Relaxed crystal structures

K2MnF6 (P-3m1), relaxed in r2SCAN+U:
{"group": "P-3m1", "cell": {"a": 5.6, "c": 4.603}, "sites": [["Mn", "1a", 0, 0, 0], ["K", "2d", "1/3", "2/3", 0.7076], ["F", "6i", 0.1551, 0.8449, 0.2202]]}

Rb2Mn3F12 (R-3m), relaxed in r2SCAN+U:
{"group": "R-3m", "cell": {"a": 5.614, "c": 29.167}, "sites": [["Rb", "6c", 0, 0, 0.1297], ["Mn", "3a", 0, 0, 0], ["Mn", "6c", 0, 0, 0.2571], ["F", "18h", 0.8249, 0.1751, 0.0406], ["F", "18h", 0.5178, 0.4822, 0.1126]]}

K2Mn3F12 (C2/m), relaxed in r2SCAN+U:
{"group": "C2/m", "cell": {"a": 12.859, "b": 7.38, "c": 6.781, "beta": 117.31}, "sites": [["Mn", "4e", 0.25, 0.25, 0], ["Mn", "2b", 0, 0.5, 0], ["K", "4i", 0.1794, 0, 0.4005], ["F", "4i", 0.2015, 0, 0.9984], ["F", "8j", 0.4178, 0.1777, 1.0596], ["F", "4i", 0.6066, 0, 0.2837], ["F", "8j", 0.2954, 0.2586, 0.2931]]}

K2Mn3F12 (C222), relaxed in r2SCAN+U:
{"group": "C222", "cell": {"a": 7.857, "b": 7.969, "c": 8.005}, "sites": [["K", "4k", 0.25, 0.25, 0.7094], ["Mn", "2a", 0, 0, 0], ["Mn", "2b", 0, 0.5, 0], ["Mn", "2c", 0.5, 0, 0.5], ["F", "4e", 0.2559, 0, 0], ["F", "4f", 0.2732, 0, 0.5], ["F", "4g", 0, 0.2672, 0], ["F", "4h", 0, 0.2762, 0.5], ["F", "4i", 0, 0, 0.2202], ["F", "4j", 0, 0.5, 0.2637]]}
